Relaxed structures: Pmmn Cu3Sn(100) on P42/mnm MgF2(101)

1 cell of Cu3Sn(100) on 1 of MgF2(101), with [001] along [010]; the film is strained by +0.7% and −3.6% in the plane and +1.8% along its normal. The learned potential PET-MAD placed the film on the substrate, for up to three pairs of terminations. DFT then relaxed up to 6 Å on each side of the interface, with the rest of the substrate held and the rest of the film rigid, and the same atoms of each slab alone.

The interface (18 Cu, 32 F, 16 Mg and 6 Sn atoms), relaxed in r2SCAN+rVV10:
72
Lattice="4.5863 0 0 0 5.495 0 0 0 46.08" pbc="T T F"
F 1.381 5.004 6.748
F 0.908 2.258 6.75
Mg 0.13 0.723 7.538
Mg 2.162 3.471 7.537
F 3.187 1.837 8.203
F 3.69 4.585 8.205
F 0.902 0.598 9.328
F 1.39 3.345 9.328
Mg 2.314 1.75 10.038
Mg 4.566 4.497 10.038
F 3.191 0.156 10.803
F 3.689 2.903 10.803
F 1.388 1.682 11.813
F 0.905 4.429 11.813
Mg 2.293 0.093 12.578
Mg 0 2.84 12.578
F 3.682 1.252 13.342
F 3.198 3.999 13.342
F 1.388 0.015 14.339
F 0.905 2.762 14.339
Mg 0 1.173 15.104
Mg 2.293 3.921 15.104
F 3.198 2.332 15.868
F 3.682 5.08 15.868
F 0.905 1.095 16.865
F 1.388 3.842 16.865
Mg 2.293 2.254 17.63
Mg 0 5.001 17.63
F 3.198 0.665 18.395
F 3.682 3.413 18.395
F 1.388 2.175 19.391
F 0.905 4.923 19.391
Mg 2.293 0.587 20.156
Mg 0 3.334 20.156
F 3.691 1.736 20.922
F 3.186 4.483 20.924
F 1.396 0.52 21.934
F 0.892 3.266 21.936
Mg 0.006 1.667 22.695
Mg 2.279 4.417 22.696
F 3.689 0.067 23.429
F 3.182 2.815 23.426
F 0.894 1.579 24.504
F 1.381 4.327 24.504
Mg 2.352 2.704 25.202
Mg 4.519 5.453 25.214
F 3.215 1.164 25.946
F 3.628 3.933 25.947
Sn 0.985 2.555 28.189
Cu 3.274 1.133 28.279
Cu 3.257 3.974 28.288
Cu 1.067 5.307 28.421
Cu 3.932 2.558 30.41
Cu 1.711 1.25 30.505
Cu 1.706 3.863 30.512
Sn 3.972 5.304 30.466
Cu 3.204 1.185 32.653
Sn 0.912 2.552 32.716
Cu 3.207 3.922 32.65
Cu 1.049 5.301 32.659
Sn 4.001 5.3 34.843
Cu 1.724 1.177 34.878
Cu 3.874 2.553 34.898
Cu 1.725 3.929 34.878
Sn 0.959 2.554 37.033
Cu 0.986 5.302 37.039
Cu 3.232 1.107 37.05
Cu 3.229 4 37.05
Cu 1.677 1.158 39.144
Cu 3.868 2.555 39.121
Cu 1.678 3.952 39.145
Sn 3.957 5.303 39.478

The slab of P42/mnm MgF2(101) alone (32 F and 16 Mg atoms), relaxed in r2SCAN+rVV10:
48
Lattice="4.5863 0 0 0 5.495 0 0 0 33.6" pbc="T T F"
F 0.908 2.258 7.183
F 1.381 5.004 7.181
Mg 0.13 0.723 7.97
Mg 2.162 3.471 7.969
F 3.187 1.837 8.636
F 3.69 4.585 8.637
F 0.902 0.598 9.76
F 1.39 3.345 9.76
Mg 2.314 1.75 10.47
Mg 4.566 4.497 10.47
F 3.191 0.156 11.235
F 3.689 2.903 11.235
F 1.388 1.682 12.245
F 0.905 4.429 12.245
Mg 2.293 0.093 13.01
Mg 0 2.84 13.01
F 3.682 1.252 13.775
F 3.198 3.999 13.775
F 1.388 0.015 14.771
F 0.905 2.762 14.771
Mg 0 1.173 15.536
Mg 2.293 3.921 15.536
F 3.198 2.332 16.301
F 3.682 5.08 16.301
F 0.905 1.095 17.298
F 1.388 3.842 17.298
Mg 2.293 2.254 18.062
Mg 0 5.001 18.062
F 3.198 0.665 18.827
F 3.682 3.413 18.827
F 1.388 2.175 19.824
F 0.905 4.923 19.824
Mg 2.293 0.587 20.588
Mg 0 3.334 20.588
F 3.7 1.734 21.356
F 3.181 4.482 21.356
F 1.4 0.527 22.369
F 0.892 3.275 22.369
Mg 0.023 1.677 23.139
Mg 2.271 4.425 23.139
F 3.692 0.075 23.844
F 3.189 2.823 23.845
F 0.894 1.591 24.969
F 1.399 4.338 24.969
Mg 2.424 2.699 25.639
Mg 4.457 5.446 25.639
F 3.199 1.159 26.413
F 3.682 3.906 26.413

The strained slab of Pmmn Cu3Sn(100) alone (18 Cu and 6 Sn atoms), relaxed in r2SCAN+rVV10:
24
Lattice="4.5863 0 0 0 5.495 0 0 0 25.6" pbc="T T F"
Sn 0.942 2.548 7.051
Cu 3.22 1.174 7.358
Cu 3.22 3.923 7.358
Cu 1.036 5.296 7.383
Cu 1.674 1.251 9.482
Cu 3.916 2.548 9.467
Cu 1.674 3.845 9.482
Sn 3.958 5.296 9.478
Cu 3.183 1.175 11.666
Sn 0.898 2.548 11.709
Cu 3.183 3.921 11.666
Cu 1.026 5.296 11.661
Sn 3.977 5.295 13.85
Cu 1.701 1.172 13.884
Cu 3.85 2.548 13.904
Cu 1.701 3.924 13.884
Sn 0.935 2.55 16.04
Cu 0.962 5.297 16.045
Cu 3.208 1.102 16.056
Cu 3.205 3.995 16.056
Cu 3.844 2.55 18.127
Cu 1.653 1.153 18.15
Cu 1.654 3.947 18.151
Sn 3.933 5.299 18.484
